Relaxed structures from a DFT study of these cases:
- 1,2,4-triazole adsorbed on bare Ru(0001)
- the reaction triazole → C2H2N3* + H* (by C-H scission; triazole = 1,2,4-triazole) on bare Ru(0001)
- the reaction triazole → C2H3N3* (with its ring open; triazole = 1,2,4-triazole) on bare Ru(0001)
- the reaction triazole → C2H2N3* + H* (by N-H scission; triazole = 1,2,4-triazole) on bare Ru(0001)

They can include metastable forms and reference structures, such as a clean host or a free molecule. Learned potentials proposed many of the starting structures, and made any amorphous part.

A slab (C2H3N3Ru64), relaxed in r2SCAN+rVV10 with the first 32 atoms held:
72
Lattice="10.788 0 0 -5.394 9.3427 0 0 0 25" pbc="T T F"
Ru 0 1.557 6
Ru 2.697 1.557 6
Ru 5.394 1.557 6
Ru 8.091 1.557 6
Ru -1.348 3.893 6
Ru 1.348 3.893 6
Ru 4.045 3.893 6
Ru 6.743 3.893 6
Ru -2.697 6.228 6
Ru 0 6.228 6
Ru 2.697 6.228 6
Ru 5.394 6.228 6
Ru -4.045 8.564 6
Ru -1.348 8.564 6
Ru 1.348 8.564 6
Ru 4.045 8.564 6
Ru 1.348 0.779 8.126
Ru 4.045 0.779 8.126
Ru 6.743 0.779 8.126
Ru 9.44 0.779 8.126
Ru 0 3.114 8.126
Ru 2.697 3.114 8.126
Ru 5.394 3.114 8.126
Ru 8.091 3.114 8.126
Ru -1.348 5.45 8.126
Ru 1.348 5.45 8.126
Ru 4.045 5.45 8.126
Ru 6.743 5.45 8.126
Ru -2.697 7.786 8.126
Ru 0 7.786 8.126
Ru 2.697 7.786 8.126
Ru 5.394 7.786 8.126
Ru 1.349 3.892 10.244
Ru 6.739 3.895 10.248
Ru -1.351 8.566 10.248
Ru 4.045 8.564 10.244
Ru -0.001 1.558 10.253
Ru 2.694 1.557 10.255
Ru 5.391 1.558 10.256
Ru 8.09 1.558 10.256
Ru -1.35 3.893 10.256
Ru 4.043 3.895 10.258
Ru -2.699 6.231 10.256
Ru 0 6.23 10.253
Ru 2.693 6.231 10.254
Ru 5.39 6.229 10.258
Ru -4.047 8.567 10.254
Ru 1.347 8.563 10.253
Ru 4.07 0.784 12.294
Ru 6.741 0.778 12.306
Ru 9.403 0.784 12.292
Ru -0.022 3.143 12.292
Ru 2.709 3.136 12.297
Ru 5.39 3.114 12.303
Ru 8.094 3.111 12.306
Ru 1.344 5.443 12.306
Ru -1.348 5.453 12.305
Ru 4.038 5.455 12.306
Ru 6.739 5.456 12.303
Ru -2.69 7.762 12.294
Ru -0.008 7.79 12.305
Ru 2.701 7.793 12.305
Ru 5.381 7.764 12.297
Ru 1.349 0.779 12.376
N 1.336 0.786 14.5
H -0.423 1.807 14.74
N 0.351 1.358 15.232
H -2.327 9.123 15.158
C 2.164 0.305 15.429
C 0.622 1.2 16.532
N 1.758 0.54 16.689
H -0.02 1.573 17.314

A slab (C2H3N3Ru64), relaxed in r2SCAN+rVV10 with the first 32 atoms held:
72
Lattice="10.788 0 0 -5.394 9.3427 0 0 0 25" pbc="T T F"
Ru 0 1.557 6
Ru 2.697 1.557 6
Ru 5.394 1.557 6
Ru 8.091 1.557 6
Ru -1.348 3.893 6
Ru 1.348 3.893 6
Ru 4.045 3.893 6
Ru 6.743 3.893 6
Ru -2.697 6.228 6
Ru 0 6.228 6
Ru 2.697 6.228 6
Ru 5.394 6.228 6
Ru -4.045 8.564 6
Ru -1.348 8.564 6
Ru 1.348 8.564 6
Ru 4.045 8.564 6
Ru 1.348 0.779 8.126
Ru 4.045 0.779 8.126
Ru 6.743 0.779 8.126
Ru 9.44 0.779 8.126
Ru 0 3.114 8.126
Ru 2.697 3.114 8.126
Ru 5.394 3.114 8.126
Ru 8.091 3.114 8.126
Ru -1.348 5.45 8.126
Ru 1.348 5.45 8.126
Ru 4.045 5.45 8.126
Ru 6.743 5.45 8.126
Ru -2.697 7.786 8.126
Ru 0 7.786 8.126
Ru 2.697 7.786 8.126
Ru 5.394 7.786 8.126
Ru 2.697 1.55 10.245
Ru 1.339 3.9 10.247
Ru 4.047 3.904 10.247
Ru 2.694 6.23 10.244
Ru -4.05 8.569 10.25
Ru -1.355 8.568 10.247
Ru 1.342 8.569 10.244
Ru 4.045 8.567 10.245
Ru 0 1.556 10.255
Ru 5.393 1.566 10.254
Ru 8.091 1.557 10.26
Ru -1.358 3.899 10.259
Ru 6.736 3.895 10.261
Ru -2.702 6.233 10.26
Ru 0.001 6.235 10.262
Ru 5.386 6.233 10.257
Ru 6.787 0.772 12.294
Ru 9.421 0.772 12.297
Ru -0.05 3.141 12.286
Ru 2.651 3.142 12.314
Ru 5.422 3.137 12.315
Ru 8.081 3.11 12.303
Ru -1.35 5.467 12.303
Ru 1.344 5.472 12.295
Ru 4.046 5.486 12.298
Ru 6.731 5.451 12.299
Ru -2.713 7.741 12.298
Ru 0.012 7.763 12.296
Ru 2.691 7.786 12.303
Ru 5.37 7.771 12.297
Ru 1.31 0.813 12.375
Ru 4.102 0.764 12.377
C 3.951 2.01 14.281
N 2.589 2.5 14.338
N 1.73 1.331 14.445
C 2.621 0.3 14.47
N 3.95 0.644 14.502
H 4.724 2.627 14.734
H -3.099 8.649 14.758
H 2.364 3.183 15.057

A slab (C2H3N3Ru64), relaxed in r2SCAN+rVV10 with the first 32 atoms held:
72
Lattice="10.788 0 0 -5.394 9.3427 0 0 0 25" pbc="T T F"
Ru 0 1.557 6
Ru 2.697 1.557 6
Ru 5.394 1.557 6
Ru 8.091 1.557 6
Ru -1.348 3.893 6
Ru 1.348 3.893 6
Ru 4.045 3.893 6
Ru 6.743 3.893 6
Ru -2.697 6.228 6
Ru 0 6.228 6
Ru 2.697 6.228 6
Ru 5.394 6.228 6
Ru -4.045 8.564 6
Ru -1.348 8.564 6
Ru 1.348 8.564 6
Ru 4.045 8.564 6
Ru 1.348 0.779 8.126
Ru 4.045 0.779 8.126
Ru 6.743 0.779 8.126
Ru 9.44 0.779 8.126
Ru 0 3.114 8.126
Ru 2.697 3.114 8.126
Ru 5.394 3.114 8.126
Ru 8.091 3.114 8.126
Ru -1.348 5.45 8.126
Ru 1.348 5.45 8.126
Ru 4.045 5.45 8.126
Ru 6.743 5.45 8.126
Ru -2.697 7.786 8.126
Ru 0 7.786 8.126
Ru 2.697 7.786 8.126
Ru 5.394 7.786 8.126
Ru 1.346 3.894 10.246
Ru 6.742 3.895 10.247
Ru -1.35 8.565 10.248
Ru 4.044 8.565 10.249
Ru -0.002 1.558 10.252
Ru 2.697 1.559 10.253
Ru 5.39 1.559 10.254
Ru 8.088 1.559 10.259
Ru -1.351 3.896 10.254
Ru 4.044 3.892 10.253
Ru -2.7 6.23 10.251
Ru -0.005 6.229 10.254
Ru 2.696 6.23 10.252
Ru 5.394 6.229 10.257
Ru -4.046 8.564 10.257
Ru 1.345 8.567 10.258
Ru 1.347 0.782 12.306
Ru 4.041 0.775 12.306
Ru 6.735 0.783 12.305
Ru 9.44 0.787 12.303
Ru 0.008 3.087 12.291
Ru 2.684 3.123 12.309
Ru 5.395 3.121 12.305
Ru 8.08 3.093 12.298
Ru 4.042 5.446 12.305
Ru 1.377 5.457 12.291
Ru 6.712 5.454 12.295
Ru -2.718 7.81 12.295
Ru 0.015 7.807 12.298
Ru 2.689 7.783 12.302
Ru 5.395 7.786 12.304
Ru -1.35 5.451 12.376
N -1.332 5.459 14.499
H 0.41 4.406 14.738
N -0.351 4.878 15.23
H -3.031 6.517 15.158
C -2.136 5.977 15.428
C -0.602 5.067 16.53
N -1.72 5.756 16.688
H 0.04 4.695 17.311

A slab (C2H3N3Ru64), relaxed in r2SCAN+rVV10 with the first 32 atoms held:
72
Lattice="10.788 0 0 -5.394 9.3427 0 0 0 25" pbc="T T F"
Ru 0 1.557 6
Ru 2.697 1.557 6
Ru 5.394 1.557 6
Ru 8.091 1.557 6
Ru -1.348 3.893 6
Ru 1.348 3.893 6
Ru 4.045 3.893 6
Ru 6.743 3.893 6
Ru -2.697 6.228 6
Ru 0 6.228 6
Ru 2.697 6.228 6
Ru 5.394 6.228 6
Ru -4.045 8.564 6
Ru -1.348 8.564 6
Ru 1.348 8.564 6
Ru 4.045 8.564 6
Ru 1.348 0.779 8.126
Ru 4.045 0.779 8.126
Ru 6.743 0.779 8.126
Ru 9.44 0.779 8.126
Ru 0 3.114 8.126
Ru 2.697 3.114 8.126
Ru 5.394 3.114 8.126
Ru 8.091 3.114 8.126
Ru -1.348 5.45 8.126
Ru 1.348 5.45 8.126
Ru 4.045 5.45 8.126
Ru 6.743 5.45 8.126
Ru -2.697 7.786 8.126
Ru 0 7.786 8.126
Ru 2.697 7.786 8.126
Ru 5.394 7.786 8.126
Ru 1.347 3.891 10.249
Ru -0.002 6.231 10.249
Ru 5.395 6.231 10.25
Ru -4.045 8.561 10.248
Ru 4.049 8.569 10.249
Ru -0.008 1.567 10.253
Ru 2.691 1.561 10.254
Ru 5.391 1.562 10.259
Ru 8.09 1.557 10.254
Ru -1.348 3.896 10.26
Ru 4.04 3.894 10.254
Ru 6.737 3.894 10.255
Ru -2.697 6.223 10.253
Ru 2.693 6.229 10.252
Ru -1.354 8.556 10.251
Ru 1.344 8.565 10.251
Ru 4.086 0.803 12.282
Ru 6.743 0.777 12.3
Ru 9.412 0.782 12.299
Ru -0.01 3.142 12.305
Ru 2.701 3.131 12.303
Ru 5.389 3.125 12.305
Ru 8.088 3.117 12.304
Ru -1.338 5.439 12.299
Ru 1.343 5.449 12.308
Ru 6.733 5.439 12.298
Ru 4.043 5.457 12.301
Ru 0.023 7.787 12.296
Ru 2.697 7.791 12.304
Ru 5.349 7.761 12.286
Ru 1.339 0.801 12.353
Ru -2.696 7.779 12.362
H 0.798 0.298 14.198
N -2.754 8.448 14.381
C 1.858 0.187 14.579
C -1.838 8.503 15.385
H -1.034 7.793 15.491
N 2.294 0.795 15.697
H 1.947 1.643 16.116
N 3.369 0.169 16.214

A slab (C2H3N3Ru64), relaxed in r2SCAN+rVV10 with the first 32 atoms held:
72
Lattice="10.788 0 0 -5.394 9.3427 0 0 0 25" pbc="T T F"
Ru 0 1.557 6
Ru 2.697 1.557 6
Ru 5.394 1.557 6
Ru 8.091 1.557 6
Ru -1.348 3.893 6
Ru 1.348 3.893 6
Ru 4.045 3.893 6
Ru 6.743 3.893 6
Ru -2.697 6.228 6
Ru 0 6.228 6
Ru 2.697 6.228 6
Ru 5.394 6.228 6
Ru -4.045 8.564 6
Ru -1.348 8.564 6
Ru 1.348 8.564 6
Ru 4.045 8.564 6
Ru 1.348 0.779 8.126
Ru 4.045 0.779 8.126
Ru 6.743 0.779 8.126
Ru 9.44 0.779 8.126
Ru 0 3.114 8.126
Ru 2.697 3.114 8.126
Ru 5.394 3.114 8.126
Ru 8.091 3.114 8.126
Ru -1.348 5.45 8.126
Ru 1.348 5.45 8.126
Ru 4.045 5.45 8.126
Ru 6.743 5.45 8.126
Ru -2.697 7.786 8.126
Ru 0 7.786 8.126
Ru 2.697 7.786 8.126
Ru 5.394 7.786 8.126
Ru -1.349 3.894 10.246
Ru 4.043 3.894 10.247
Ru -4.048 8.566 10.248
Ru 1.348 8.564 10.245
Ru -0.004 1.559 10.258
Ru 2.694 1.559 10.255
Ru 5.394 1.56 10.253
Ru 8.088 1.559 10.254
Ru 1.347 3.896 10.256
Ru 6.74 3.892 10.253
Ru -2.698 6.229 10.255
Ru -0.001 6.229 10.252
Ru 2.693 6.228 10.256
Ru 5.391 6.23 10.255
Ru -1.35 8.565 10.255
Ru 4.042 8.567 10.258
Ru 1.347 0.786 12.303
Ru 4.046 0.782 12.305
Ru 6.738 0.774 12.306
Ru 9.431 0.784 12.306
Ru -0.012 3.092 12.298
Ru 2.704 3.088 12.294
Ru 5.387 3.118 12.306
Ru 8.092 3.12 12.305
Ru 6.739 5.449 12.306
Ru -1.383 5.453 12.291
Ru 4.072 5.458 12.294
Ru -2.695 7.785 12.304
Ru -0.02 7.814 12.291
Ru 2.711 7.808 12.298
Ru 5.388 7.783 12.303
Ru 1.348 5.45 12.376
N 1.326 5.465 14.517
H -0.487 6.525 14.985
H 3.126 4.413 15.058
C 0.404 6.005 15.308
C 2.238 4.932 15.386
N 0.765 5.794 16.575
N 1.93 5.114 16.65
H 0.288 6.075 17.415

A slab (C2H3N3Ru64), relaxed in r2SCAN+rVV10 with the first 32 atoms held:
72
Lattice="10.788 0 0 -5.394 9.3427 0 0 0 25" pbc="T T F"
Ru 0 1.557 6
Ru 2.697 1.557 6
Ru 5.394 1.557 6
Ru 8.091 1.557 6
Ru -1.348 3.893 6
Ru 1.348 3.893 6
Ru 4.045 3.893 6
Ru 6.743 3.893 6
Ru -2.697 6.228 6
Ru 0 6.228 6
Ru 2.697 6.228 6
Ru 5.394 6.228 6
Ru -4.045 8.564 6
Ru -1.348 8.564 6
Ru 1.348 8.564 6
Ru 4.045 8.564 6
Ru 1.348 0.779 8.126
Ru 4.045 0.779 8.126
Ru 6.743 0.779 8.126
Ru 9.44 0.779 8.126
Ru 0 3.114 8.126
Ru 2.697 3.114 8.126
Ru 5.394 3.114 8.126
Ru 8.091 3.114 8.126
Ru -1.348 5.45 8.126
Ru 1.348 5.45 8.126
Ru 4.045 5.45 8.126
Ru 6.743 5.45 8.126
Ru -2.697 7.786 8.126
Ru 0 7.786 8.126
Ru 2.697 7.786 8.126
Ru 5.394 7.786 8.126
Ru 2.694 1.552 10.248
Ru -1.354 3.871 10.246
Ru 1.341 3.896 10.245
Ru -2.704 6.231 10.244
Ru -1.344 8.565 10.246
Ru 0.003 1.557 10.26
Ru 5.391 1.557 10.252
Ru 8.081 1.558 10.258
Ru 4.04 3.895 10.251
Ru 6.741 3.898 10.253
Ru 0.004 6.235 10.253
Ru 2.687 6.23 10.251
Ru 5.397 6.23 10.254
Ru -4.048 8.557 10.263
Ru 1.354 8.567 10.25
Ru 4.042 8.558 10.261
Ru 1.327 0.799 12.297
Ru 4.046 0.839 12.289
Ru 6.737 0.785 12.301
Ru 9.435 0.783 12.303
Ru 0.01 3.1 12.298
Ru 2.681 3.12 12.303
Ru 5.39 3.122 12.301
Ru 8.074 3.092 12.299
Ru -1.362 5.4 12.297
Ru 1.381 5.431 12.293
Ru 6.701 5.43 12.303
Ru 4.036 5.45 12.303
Ru 2.684 7.78 12.301
Ru 5.37 7.785 12.304
Ru -2.719 7.819 12.375
Ru -0.001 7.815 12.365
N -1.203 7.388 14.07
N -1.263 6.011 14.431
C -2.401 7.908 14.575
H -0.36 5.644 14.733
H -2.445 8.953 14.855
C -2.403 5.872 15.246
N -3.081 6.959 15.334
H -2.653 4.913 15.676

A slab (C2H3N3Ru64), relaxed in r2SCAN+rVV10 with the first 32 atoms held:
72
Lattice="10.788 0 0 -5.394 9.3427 0 0 0 25" pbc="T T F"
Ru 0 1.557 6
Ru 2.697 1.557 6
Ru 5.394 1.557 6
Ru 8.091 1.557 6
Ru -1.348 3.893 6
Ru 1.348 3.893 6
Ru 4.045 3.893 6
Ru 6.743 3.893 6
Ru -2.697 6.228 6
Ru 0 6.228 6
Ru 2.697 6.228 6
Ru 5.394 6.228 6
Ru -4.045 8.564 6
Ru -1.348 8.564 6
Ru 1.348 8.564 6
Ru 4.045 8.564 6
Ru 1.348 0.779 8.126
Ru 4.045 0.779 8.126
Ru 6.743 0.779 8.126
Ru 9.44 0.779 8.126
Ru 0 3.114 8.126
Ru 2.697 3.114 8.126
Ru 5.394 3.114 8.126
Ru 8.091 3.114 8.126
Ru -1.348 5.45 8.126
Ru 1.348 5.45 8.126
Ru 4.045 5.45 8.126
Ru 6.743 5.45 8.126
Ru -2.697 7.786 8.126
Ru 0 7.786 8.126
Ru 2.697 7.786 8.126
Ru 5.394 7.786 8.126
Ru 1.339 3.886 10.227
Ru 6.745 3.898 10.245
Ru -0.01 6.231 10.244
Ru 2.689 6.223 10.232
Ru -1.349 8.567 10.248
Ru -0.005 1.56 10.257
Ru 2.697 1.559 10.261
Ru 5.395 1.564 10.266
Ru 8.089 1.561 10.25
Ru -1.349 3.894 10.252
Ru 4.049 3.895 10.262
Ru -2.701 6.232 10.257
Ru 5.397 6.223 10.251
Ru -4.043 8.571 10.254
Ru 1.351 8.568 10.264
Ru 4.038 8.571 10.255
Ru 1.334 0.787 12.304
Ru 4.046 0.772 12.326
Ru 6.749 0.79 12.305
Ru 9.439 0.796 12.3
Ru -0.005 3.111 12.3
Ru 2.677 3.098 12.313
Ru 5.414 3.12 12.323
Ru 8.089 3.116 12.306
Ru 1.3 5.443 12.343
Ru -1.365 5.453 12.299
Ru 4.067 5.486 12.332
Ru 6.754 5.454 12.299
Ru -2.697 7.789 12.3
Ru -0.034 7.813 12.294
Ru 2.708 7.781 12.326
Ru 5.434 7.816 12.28
H 4.036 2.342 13.386
C 1.981 6.138 14.117
N 3.34 6.372 14.128
N 1.581 6.429 15.369
C 3.648 6.785 15.402
H 0.643 6.388 15.73
H 4.645 7.04 15.724
N 2.601 6.831 16.181

A slab (C2H3N3Ru64), relaxed in r2SCAN+rVV10 with the first 32 atoms held:
72
Lattice="10.788 0 0 -5.394 9.3427 0 0 0 25" pbc="T T F"
Ru 0 1.557 6
Ru 2.697 1.557 6
Ru 5.394 1.557 6
Ru 8.091 1.557 6
Ru -1.348 3.893 6
Ru 1.348 3.893 6
Ru 4.045 3.893 6
Ru 6.743 3.893 6
Ru -2.697 6.228 6
Ru 0 6.228 6
Ru 2.697 6.228 6
Ru 5.394 6.228 6
Ru -4.045 8.564 6
Ru -1.348 8.564 6
Ru 1.348 8.564 6
Ru 4.045 8.564 6
Ru 1.348 0.779 8.126
Ru 4.045 0.779 8.126
Ru 6.743 0.779 8.126
Ru 9.44 0.779 8.126
Ru 0 3.114 8.126
Ru 2.697 3.114 8.126
Ru 5.394 3.114 8.126
Ru 8.091 3.114 8.126
Ru -1.348 5.45 8.126
Ru 1.348 5.45 8.126
Ru 4.045 5.45 8.126
Ru 6.743 5.45 8.126
Ru -2.697 7.786 8.126
Ru 0 7.786 8.126
Ru 2.697 7.786 8.126
Ru 5.394 7.786 8.126
Ru 2.699 1.563 10.249
Ru 5.396 1.568 10.246
Ru 4.044 3.894 10.248
Ru -2.709 6.222 10.242
Ru 2.699 6.233 10.246
Ru -1.355 8.569 10.239
Ru -0.005 1.556 10.254
Ru 8.09 1.554 10.255
Ru -1.346 3.897 10.26
Ru 1.348 3.894 10.262
Ru 6.738 3.896 10.257
Ru -0.004 6.231 10.261
Ru 5.393 6.229 10.254
Ru -4.049 8.56 10.252
Ru 1.346 8.567 10.254
Ru 4.044 8.565 10.26
Ru 1.311 0.804 12.284
Ru 4.04 0.785 12.337
Ru 6.759 0.789 12.291
Ru 9.428 0.779 12.304
Ru -0.004 3.106 12.326
Ru 2.694 3.13 12.299
Ru 5.399 3.133 12.297
Ru 8.076 3.11 12.301
Ru -1.364 5.437 12.313
Ru 4.042 5.449 12.306
Ru 6.728 5.432 12.301
Ru 1.362 5.457 12.326
Ru -2.703 7.787 12.335
Ru 0.022 7.786 12.285
Ru 2.697 7.786 12.304
Ru 5.369 7.786 12.301
H -0.004 4.676 13.391
N 3.747 0.184 14.312
N -2.332 8.339 14.31
C 3.938 0.493 15.596
C -2.506 8.016 15.593
H 4.457 1.388 15.902
H -3.02 7.118 15.897
N -1.974 8.921 16.421

A slab (C2H3N3Ru64), relaxed in r2SCAN+rVV10 with the first 32 atoms held:
72
Lattice="10.788 0 0 -5.394 9.3427 0 0 0 25" pbc="T T F"
Ru 0 1.557 6
Ru 2.697 1.557 6
Ru 5.394 1.557 6
Ru 8.091 1.557 6
Ru -1.348 3.893 6
Ru 1.348 3.893 6
Ru 4.045 3.893 6
Ru 6.743 3.893 6
Ru -2.697 6.228 6
Ru 0 6.228 6
Ru 2.697 6.228 6
Ru 5.394 6.228 6
Ru -4.045 8.564 6
Ru -1.348 8.564 6
Ru 1.348 8.564 6
Ru 4.045 8.564 6
Ru 1.348 0.779 8.126
Ru 4.045 0.779 8.126
Ru 6.743 0.779 8.126
Ru 9.44 0.779 8.126
Ru 0 3.114 8.126
Ru 2.697 3.114 8.126
Ru 5.394 3.114 8.126
Ru 8.091 3.114 8.126
Ru -1.348 5.45 8.126
Ru 1.348 5.45 8.126
Ru 4.045 5.45 8.126
Ru 6.743 5.45 8.126
Ru -2.697 7.786 8.126
Ru 0 7.786 8.126
Ru 2.697 7.786 8.126
Ru 5.394 7.786 8.126
Ru -0.013 1.566 10.239
Ru 2.691 1.564 10.243
Ru -2.69 6.221 10.246
Ru -4.059 8.552 10.221
Ru -1.332 8.564 10.239
Ru 4.031 8.575 10.227
Ru 5.398 1.567 10.257
Ru 8.087 1.562 10.257
Ru -1.354 3.891 10.262
Ru 1.356 3.893 10.259
Ru 4.038 3.889 10.261
Ru 6.744 3.902 10.285
Ru -0.002 6.226 10.256
Ru 2.698 6.228 10.251
Ru 5.383 6.227 10.263
Ru 1.349 8.557 10.255
Ru 1.347 0.753 12.269
Ru 4.092 0.774 12.266
Ru 6.753 0.769 12.303
Ru 9.416 0.793 12.293
Ru -0.032 3.133 12.295
Ru 5.411 3.123 12.301
Ru 8.099 3.099 12.313
Ru -1.309 5.423 12.304
Ru 4.011 5.434 12.305
Ru 1.348 5.459 12.306
Ru 5.368 7.749 12.337
Ru -2.657 7.775 12.331
Ru 0.018 7.772 12.297
Ru 2.72 7.788 12.301
Ru 2.689 3.063 12.41
Ru 6.743 5.489 12.376
N -4.122 7.363 13.813
N 1.808 0.315 14.229
N 2.639 2.461 14.44
C -3.369 8.287 14.441
C 2.391 1.276 14.958
H 3.022 3.112 15.116
H -2.726 7.995 15.272
H 2.668 1.062 15.992
